Relaxed structures: amorphous Ge42S30Se28

A learned potential made each cell by melting and quenching, and DFT then relaxed it at 0 K.

A cell of the glass, with its volume free (Ge42S30Se28), relaxed in r2SCAN+rVV10:
100
Lattice="13.9025 0 0 0 13.9025 0 0 0 13.9025" pbc="T T T"
Ge 4.047 8.809 0.104
Se 11.777 7.753 0.299
Se 7.232 4.347 0.635
Se 1.437 8.844 0.804
Ge 6.607 6.651 0.857
S 4.391 6.62 0.997
Se 10.023 11.041 1.008
S 8.113 1.184 1.085
Ge 12.259 12.254 1.177
Ge 10.36 1.567 1.338
Ge 4.657 12.613 1.378
Se 3.159 3.585 1.504
Se 6.664 11.417 1.537
Ge 1.305 5.074 1.773
S 1.236 0.229 2.34
S 7.858 7.423 2.539
S 3.233 11.319 2.479
Se 5.047 0.693 2.641
Se 13.44 3.717 2.726
Ge 5.096 9.899 2.708
Ge 2.905 1.646 2.846
Ge 11.469 8.619 2.83
Ge 1.635 7.372 2.894
S 13.165 10.339 2.998
S 11.629 13.507 3.242
S 5.653 3.742 3.92
S 13.269 7.284 3.886
Ge 13.646 0.972 4.03
Se 10.345 4.741 4.193
Ge 12.66 5.171 4.42
Ge 4.098 7.566 4.355
Ge 6.688 7.323 4.494
Ge 12.347 11.765 4.507
S 2.456 2.09 4.995
Ge 5.9 10.412 5.1
Ge 3.963 3.753 5.335
Se 2.715 5.718 5.391
S 7.728 9.09 5.454
Se 0.458 12.598 5.538
Ge 7.048 3.22 5.746
Se 8.012 13.744 5.836
S 7.477 5.716 6.09
Se 10.838 11.012 6.139
Ge 9.715 5.591 6.317
S 11.418 0.862 6.403
Se 4.17 9.149 6.351
Se 13.358 4.733 6.648
Se 10.726 7.7 6.671
Ge 6.313 12.232 6.69
Se 4.269 13.347 6.688
Ge 9.977 13.147 6.947
S 5.112 3.299 7.234
S 0.291 8.523 7.213
Ge 13.163 13.696 7.322
Ge 12.772 6.853 7.605
S 0.617 1.473 7.783
S 9.905 4.305 8.082
Ge 4.302 1.129 8.509
Se 7.001 11.089 8.703
Se 3.245 6.617 8.761
Ge 4.838 8.699 8.83
Ge 1.857 8.779 8.919
Ge 7.832 4.853 9.076
Se 7.332 7.593 9.059
S 6.534 0.815 9.216
Se 10.057 13.028 9.329
Ge 12.413 12.527 9.398
S 12.528 6.461 9.797
Ge 0.138 1.803 9.954
Se 1.642 3.614 10.007
Ge 6.359 12.779 10.251
S 11.931 2.54 10.375
Ge 0 8.119 10.489
Ge 12.474 10.216 10.516
S 13.901 13.585 10.797
S 4.347 12.194 11.044
Se 10.193 9.587 11.065
Ge 3.469 6.187 11.168
Se 8.585 2.333 11.313
S 9.048 5.787 11.254
Ge 7.045 6.917 11.294
S 5.568 5.291 11.452
S 3.392 8.334 11.789
Se 7.91 12.56 12.065
Ge 2.464 4.066 12.246
Ge 11.955 2.108 12.554
S 5.442 1.445 12.722
S 13.027 10.897 12.653
S 2.474 0.807 12.76
Ge 8.787 4.134 12.779
Ge 7.552 0.834 12.865
Ge 4.273 13.444 12.939
Ge 0.144 7.682 13.056
Se 7.16 8.381 13.144
Ge 11.103 9.862 13.214
S 10.978 0.251 13.324
Se 0.416 5.308 13.321
S 0.007 2.205 13.534
Ge 0.582 13.835 13.677
Se 10.906 3.891 13.848

A cell of the glass, with its volume free (Ge42S30Se28), relaxed in r2SCAN+rVV10:
100
Lattice="13.7291 0 0 0 13.7291 0 0 0 13.7291" pbc="T T T"
S 12.158 0.459 0.027
S 3.723 5.588 0.06
Se 7.347 7.343 0.075
S 9.808 11.883 0.051
Se 6.126 10.884 0.26
Ge 1.525 10.7 0.513
Se 8.678 1.853 0.594
Ge 10.18 0.119 1.109
Ge 5.626 8.625 1.112
Ge 11.942 3.405 1.276
Ge 1.651 2.326 1.392
Ge 3.247 7.598 1.392
Se 13.075 10.708 1.42
Ge 4.527 12.472 1.481
S 0.557 4.302 1.648
S 10.67 5.447 1.705
Ge 11.899 7.358 1.802
S 10.241 8.922 1.821
Ge 4.468 4.583 1.858
S 6.738 4.36 2.087
Se 3.806 2.349 2.34
Ge 8.433 7.242 2.299
Se 0.469 0.545 2.444
Se 2.974 10.66 2.356
Ge 7.665 11.099 2.387
Ge 7.548 2.214 2.742
Se 13.658 7.373 3.369
Se 6.662 8.936 3.357
Se 10.314 13.222 3.358
S 5.919 12.34 3.511
Se 4.088 6.146 3.601
S 9.116 3.15 4.106
Ge 9.864 9.75 4.19
Ge 5.931 0.865 4.325
Ge 6.54 5.618 4.287
Ge 1.325 0.766 4.619
S 12.032 10.42 4.826
S 10.229 7.455 4.882
Ge 10.066 1.212 5.135
Ge 12.267 8.255 5.085
S 2.914 13.001 5.101
S 1.932 2.844 5.235
Se 3.249 9.284 5.525
Se 12.197 4.291 5.615
Se 5.633 3.797 5.772
Se 7.706 0.53 6.045
Se 13.167 0.468 6.044
Ge 5.448 10.591 6.178
Ge 0.04 2.739 6.449
Ge 7.888 3.064 6.513
Ge 2.036 11.336 6.808
Ge 4.126 0.408 6.904
Se 13.127 7.79 7.248
Se 2.654 5.946 7.365
Ge 12.004 5.719 7.504
Se 9.365 9.443 7.484
Ge 3.466 8.178 7.635
Se 5.866 8.394 7.668
S 9.815 5.772 7.934
S 4.132 11.863 7.864
S 10.865 12.377 8.142
Ge 4.219 4.047 8.345
S 10.484 2.28 8.41
S 2.401 0.96 8.508
Ge 0.634 2.673 8.846
Ge 9.783 7.719 9.025
S 2.136 9.267 9.075
Se 6.675 2.091 9.176
Ge 1.117 12.852 9.217
S 12.963 4.816 9.311
Ge 9.619 10.902 9.399
Ge 11.099 0.387 9.46
Ge 1.288 6.06 9.661
Se 7.258 11.548 9.714
Ge 6.628 9.293 9.84
S 5.219 5.464 9.893
Ge 8.917 2.297 10.015
S 2.104 3.877 10.048
Se 13.335 0.924 10.329
S 11.55 7.974 10.328
S 8.103 7.77 10.535
Ge 6.419 3.868 10.858
Ge 3.172 9.955 11.042
S 9.611 0.471 11.122
Se 8.724 4.314 11.218
Ge 2.721 12.407 11.198
Ge 4.07 1.883 11.343
S 5.048 8.769 11.321
S 12.483 11.282 11.356
Ge 10.599 9.788 11.541
Se 4.819 13.332 11.751
Se 12.096 3.832 12.524
S 5.682 2.902 12.69
Se 1.741 2.246 12.78
Se 1.941 8.808 12.758
Ge 10.886 6.062 12.893
Ge 0.801 4.723 12.954
S 1.603 12.628 13.158
Ge 12.04 11.961 13.405
S 12.81 7.316 13.522

A cell of the glass, with its volume free (Ge42S30Se28), relaxed in r2SCAN+rVV10:
100
Lattice="13.7794 0 0 0 13.7794 0 0 0 13.7794" pbc="T T T"
S 7.352 5.173 0.49
S 4.469 1.784 0.564
Ge 12.709 5.245 0.605
Se 7.249 12.533 0.64
Se 3.894 5.797 0.776
Ge 1.634 7.632 0.827
Se 6.573 8.907 0.903
Se 0.375 10.131 0.876
Se 10.23 10.155 0.943
Se 10.989 0.564 1.002
Ge 1.33 2.69 1.1
Se 0.866 13.778 1.354
S 12.171 7.227 1.454
Ge 9.734 7.711 1.499
Ge 8.924 13.521 2.009
S 13.299 3.781 2.164
Ge 12.51 12.998 2.444
Ge 10.393 2.651 2.51
Ge 12.225 10.434 2.465
Ge 4.344 1.712 2.791
S 8.171 1.626 2.887
S 3.523 9.1 2.906
Ge 4.476 5.339 3.075
Ge 5.685 8.637 3.103
Se 2.186 2.395 3.447
Se 4.911 13.367 3.539
S 5.596 3.469 3.566
Ge 10.72 5.838 3.749
S 6.161 6.594 3.828
Se 9.592 12.203 3.797
S 1.814 11.857 4.126
S 2.562 5.723 4.202
S 6.816 10.014 4.453
S 11.302 1.73 4.556
Ge 2.693 7.934 4.628
Ge 13.18 0.223 4.66
Se 0.39 8.521 4.753
S 10.278 7.819 4.868
S 9.059 4.273 5.046
Ge 9.182 0.606 5.076
Ge 3.162 13.408 5.295
Se 12.584 5.1 5.465
Ge 0.599 10.779 5.605
S 12.326 11.756 5.687
S 6.426 1.293 6.289
Ge 8.046 6.1 6.331
Ge 5.811 10.308 6.473
Ge 4.733 3 6.6
Ge 10.744 3.988 6.567
Ge 11.724 7.291 6.623
Se 4.021 8.286 6.577
S 4.309 11.973 6.848
S 7.679 11.797 6.936
Se 10.306 0.03 7.639
Se 0.186 1.518 7.638
Ge 7.969 2.623 7.625
S 1.243 10.818 7.687
Se 6.402 4.566 7.758
Ge 11.614 2.007 7.906
Se 9.972 5.803 7.987
Ge 12.183 12.188 8.074
Ge 5.874 13.534 8.056
Ge 1.951 8.648 8.178
Se 6.725 8.84 8.497
Se 10.607 10.046 8.533
Se 3.92 1.728 8.742
Ge 8.312 10.648 8.723
Se 1.172 4.771 9.333
S 7.646 1.545 9.659
S 3.518 9.73 9.732
Ge 0.189 2.689 9.779
S 11.713 2.755 10.019
Ge 1.934 13.364 10.279
Ge 5.583 1.865 10.39
Se 11.905 6.934 10.549
Se 8.587 4.748 10.597
Se 13.725 9.905 10.778
Ge 0.597 6.584 10.876
Se 8.097 11.435 10.915
Ge 5.671 9.31 10.981
Ge 10.436 10.64 11.113
Ge 13.489 12.37 11.082
Se 11.2 12.915 11.148
S 5.227 3.73 11.55
S 5.898 7.012 11.484
Ge 2.177 9.953 11.525
S 5.314 -0.001 11.622
Se 1.263 1.614 11.599
Ge 10.291 5.809 11.82
S 2.656 12.029 12.346
Ge 7.282 3.931 12.404
S 2.983 8.4 12.85
Ge 11.566 8.865 12.813
S 9.422 7.633 12.865
S 8.088 1.964 13.087
S 0.757 5.68 13.134
Se 11.073 4.076 13.193
Ge 0.535 12.173 13.412
Ge 6.273 0.722 13.512
Ge 5.937 6.821 13.686

A cell of the glass, with its volume free (Ge42S30Se28), relaxed in r2SCAN+rVV10:
100
Lattice="13.9558 0 0 0 13.9558 0 0 0 13.9558" pbc="T T T"
Ge 3.892 8.384 0.099
S 1.875 1.44 0.422
Ge 10.351 5.573 0.696
S 12.094 0.706 0.88
Ge 1.343 8.588 0.963
S 11.406 11.112 1.102
Ge 8.31 3.018 1.338
Se 8.08 5.416 1.313
S 8.987 13.591 1.323
S 6.19 2.144 1.358
Se 2.738 4.771 1.426
S 5.491 12.357 1.537
Ge 5.132 4.966 1.625
Ge 11.278 8.956 1.7
Se 5.638 7.694 1.759
Ge 6.893 0.094 1.967
Ge 1.742 0.96 2.633
Se 11.752 4.997 2.6
Ge 2.053 6.758 2.612
S 13.217 8.511 2.694
Se 0.877 12.708 2.776
Ge 12.928 0.15 2.904
S 9.744 8.656 3.265
Se 9.122 2.348 3.542
Ge 4.216 7.151 3.732
Ge 5.785 11.891 3.701
Se 3.776 1.323 3.818
Se 13.944 2.109 3.76
Ge 9.153 10.888 3.757
S 11.185 13.17 3.908
S 5.006 5.035 4.15
Ge 10.15 4.296 4.245
S 6.899 9.981 4.213
Ge 12.732 6.866 4.316
Se 7.064 13.759 4.348
S 0.925 6.07 4.425
Se 3.731 11.451 4.789
Se 8.521 5.944 5.038
Ge 3.447 13.691 5.581
Se 13.832 10.767 5.661
S 11.598 3.81 5.826
Ge 11.948 12.25 5.802
Se 4.292 8.147 5.882
Ge 11.591 8.809 6.126
Ge 6.194 5.442 6.183
Se 10.01 10.922 6.333
Se 6.562 2.884 6.357
Ge 5.884 9.977 6.453
S 1.481 13.916 6.549
Ge 9.646 7.246 6.831
Se 9.064 0.498 7.142
S 4.977 13.821 7.207
S 12.57 13.854 7.154
Ge 1.098 11.86 7.431
Se 2.763 3.031 7.631
Ge 10.288 3.792 7.681
Se 13.826 5.615 7.654
Se 7.557 8.181 7.691
Ge 1.841 7.06 7.8
Ge 4.85 2.004 7.871
S 2.895 10.728 8.054
Ge 8.204 2.487 8.236
S 12.425 8.739 8.373
S 10.222 5.9 8.644
Ge 10.919 0.375 8.657
S 11.945 2.727 8.807
Ge 3.028 5.054 8.958
S 0.124 11.889 9.445
Ge 12.58 6.577 9.514
Se 5.493 5.143 9.551
Ge 11.738 10.663 9.564
Ge 8.738 9.165 9.732
S 5.308 1.603 10.081
Se 1.456 8.033 10.138
S 7.221 10.908 10.104
Ge 2.078 10.694 10.262
Ge 5.158 7.563 10.357
Ge 7.689 1.105 10.666
Ge 11.229 1.698 10.954
Se 1.905 4.322 11.002
Se 13.616 1.686 11.515
Ge 5.435 3.544 11.621
Se 7.417 7.689 11.556
S 12.276 9.621 11.593
S 7.841 3.28 11.689
Ge 1.989 6.482 11.906
Se 10.516 12.893 11.891
Ge 6.838 9.979 12.079
S 4.231 6.673 12.469
S 6.768 13.629 12.46
Se 4.588 10.279 12.707
Ge 12.08 11.373 12.925
Se 0.345 12.198 12.998
S 10.97 4.165 13.076
Ge 9.528 2.341 13.2
Ge 8.555 12.669 13.277
S 0.541 6.871 13.502
Ge 13.918 0.534 13.55
Se 10.873 7.661 13.729
S 8.297 10.476 13.687

A cell of the glass, with its volume free (Ge42S30Se28), relaxed in r2SCAN+rVV10:
100
Lattice="13.7842 0 0 0 13.7842 0 0 0 13.7842" pbc="T T T"
Se 11.144 5.62 0.098
S 4.645 13.471 0.203
Ge 13.5 11.126 0.323
Ge 3.156 5.667 0.492
S 8.785 2.714 0.554
S 9.735 9.25 0.552
S 0.932 5.368 0.805
Se 7.31 6.231 0.937
S 2.124 10.882 0.943
Se 5.949 9.774 1.146
Ge 11.006 2.552 1.484
Ge 0.349 7.398 1.581
Ge 7.553 11.56 1.853
Se 0.771 0.308 1.963
Ge 8.809 7.798 1.994
S 10.594 0.309 2.067
Ge 10.623 6.203 2.405
S 4.166 5.304 2.468
S 12.609 11.025 2.489
Ge 4.25 13.383 2.45
S 4.847 1.777 2.635
Se 2.12 8.401 2.819
Ge 12.514 13.228 2.773
Ge 2.012 12.196 3.006
Se 12.495 7.358 3.246
Ge 7.655 3.937 3.456
Se 10.155 4.171 3.632
Ge 8.36 9.724 3.553
S 6.013 12.289 3.585
S 12.999 2.881 3.723
Ge 2.845 6.412 3.905
Ge 1.582 3.016 3.967
Ge 4.778 10.282 4.166
S 10.29 9.934 4.739
Ge 5.52 1.93 4.766
Se 1.053 5.254 4.777
Se 7.812 1.901 5.008
S 6.727 9.116 5.026
S 7.566 5.788 5.176
Se 12.464 13.216 5.245
Ge 12.624 1.813 5.594
S 4.066 7.316 5.555
Ge 1.386 13.39 5.566
S 4.234 0.349 5.727
Se 4.3 3.717 5.817
Ge 5.525 5.704 6.116
Se 11.289 6.455 6.162
Se 1.062 2.04 6.542
Ge 10.508 8.709 6.579
Se 4.109 10.757 6.602
Se 10.798 2.576 6.835
Se 7.634 12.273 6.898
Ge 5.228 12.743 7.162
Ge 6.663 9.739 7.348
Ge 8.409 5.841 7.52
Se 0.955 7.282 7.563
S 11.919 10.167 7.558
S 8.729 8.294 7.807
Se 1.484 12.335 7.754
Ge 12.622 6.429 8.11
S 6.12 6.191 8.189
Se 7.142 2.673 8.549
Ge 10.436 0.89 8.715
Se 13.033 4.098 8.748
Ge 0.786 0.578 8.768
Ge 8.675 12.734 9.129
S 12.392 13.44 9.171
Se 3.165 4.137 9.267
Se 4.733 13.404 9.358
S 3.659 8.194 9.607
Ge 12.203 9.486 9.669
Ge 6.888 0.574 9.769
Ge 1.485 7.9 9.768
S 11.564 7.334 9.874
Ge 1.091 4.497 10.314
S 0.528 9.843 10.302
Ge 8.649 10.5 10.472
Ge 6.764 3.543 10.726
Ge 2.275 1.215 10.838
S 10.481 1.793 10.939
Ge 11.805 3.72 11.112
Ge 4.614 4.772 11.114
Se 8.593 5.03 11.231
Se 6.735 8.273 11.309
Se 11.053 10.79 11.316
S 0.919 6.428 11.373
Ge 4.573 7.231 11.431
Ge 11.943 13.672 11.478
S 4.134 10.725 11.718
Se 0.37 2.779 11.825
Se 1.312 12.984 11.829
Se 6.714 1.51 11.938
S 7.686 11.738 12.199
Ge 6.124 10.204 12.616
Ge 11.097 8.185 12.838
S 3.922 3.921 13.092
Ge 3.12 12.111 13.132
S 3.567 7.685 13.394
Ge 8.852 4.796 13.609
S 13.481 8.697 13.639

A cell of the glass, with its volume free (Ge42S30Se28), relaxed in r2SCAN+rVV10:
100
Lattice="13.8642 0 0 0 13.8642 0 0 0 13.8642" pbc="T T T"
S 0.679 2.894 0.041
S 11.034 3.325 0.063
Se 9.709 7.35 0.128
S 1.899 13.481 0.331
S 7.727 4.139 0.424
Ge 0.228 9.679 0.758
Ge 9.092 2.211 1.046
Ge 13.636 13.192 1
Ge 2.314 1.679 1.061
Ge 12.746 2.778 1.356
Ge 0.101 6.121 1.446
Ge 5.5 4.036 1.459
Se 2.372 5.753 1.676
Ge 5.321 13.136 1.895
Ge 8.272 10.833 1.951
S 10.498 10.766 1.981
S 4.51 10.945 2.144
S 13.769 11.346 2.222
Se 13.161 8.129 2.323
Se 12.663 0.79 2.622
Se 7.684 13.011 2.559
S 6.181 2.198 2.909
Se 12.944 4.536 3.029
Ge 10.339 5.388 3.116
S 7.216 5.636 3.224
S 2.455 1.918 3.26
S 9.651 3.029 3.321
S 7.722 9.262 3.414
S 4.481 7.854 3.533
Ge 5.564 9.785 3.69
Ge 7.545 3.532 3.975
Ge 3.979 0.318 4.128
Ge 5.699 6.423 4.744
S 2.278 12.454 5.141
Se 4.077 4.788 5.179
Se 13.179 9.579 5.315
Ge 2.035 6.271 5.393
Se 10.651 5.689 5.602
S 5.553 10.576 5.767
Se 12.288 13.134 5.939
Se 7.45 13.546 6.084
S 7.402 3.492 6.167
Se 4.198 1.747 6.278
Se 9.547 10.317 6.317
Se 7.101 7.272 6.492
Ge 3.438 10.962 6.464
Ge 8.571 5.361 6.625
Ge 11.824 10.915 6.639
Se 0.875 4.502 6.887
S 3.427 7.477 6.952
S 10.733 2.266 7.089
Ge 2.021 13.786 7.129
Ge 5.552 0.209 7.397
Ge 0.006 8.552 7.446
Ge 8.564 12.067 7.582
Ge 11.506 0.346 7.887
Ge 2.375 9.226 8.029
S 3.976 12.55 8.136
Ge 13.086 6.066 8.225
Ge 4.523 5.817 8.318
S 8.93 4.994 8.821
Se 12.624 10.291 8.845
Ge 2.219 4.905 8.906
Ge 0.579 12.179 8.918
Ge 10.472 3.328 9.049
S 7.059 11.208 9.027
S 10.063 12.887 8.998
S 6.325 1.065 9.319
Se 13.291 0.527 9.392
S 0.883 6.494 9.815
Se 12.423 4.087 10.071
Ge 3.803 9.573 10.159
S 3.908 7.165 10.273
Se 2.304 2.932 10.359
Ge 6.571 12.966 10.35
S 9.949 1.831 10.608
Se 11.013 7.368 10.635
Se 7.516 7.952 10.707
Se 5.805 4.381 11.016
S 1.299 11.924 10.991
Ge 1.409 9.568 11.217
Ge 12.125 2.028 11.483
Ge 5.7 6.744 11.524
Se 4.671 12.419 11.607
Ge 9.057 6.415 11.767
Ge 8.928 10.754 11.908
Ge 8.142 3.88 11.972
Ge 3.451 4.088 12.142
Se 8.166 13.27 12.15
Ge 11.735 7.554 12.851
S 12.519 9.736 12.879
S 13.379 6.048 13.139
Se 12.072 13.104 13.082
Ge 2.753 6.551 13.198
Ge 6.194 12.377 13.461
Se 4.292 2.195 13.645
S 2.141 9.561 13.551
Se 7.285 10.086 13.707
Ge 10.782 11.153 13.653
Se 5.159 7.024 13.766
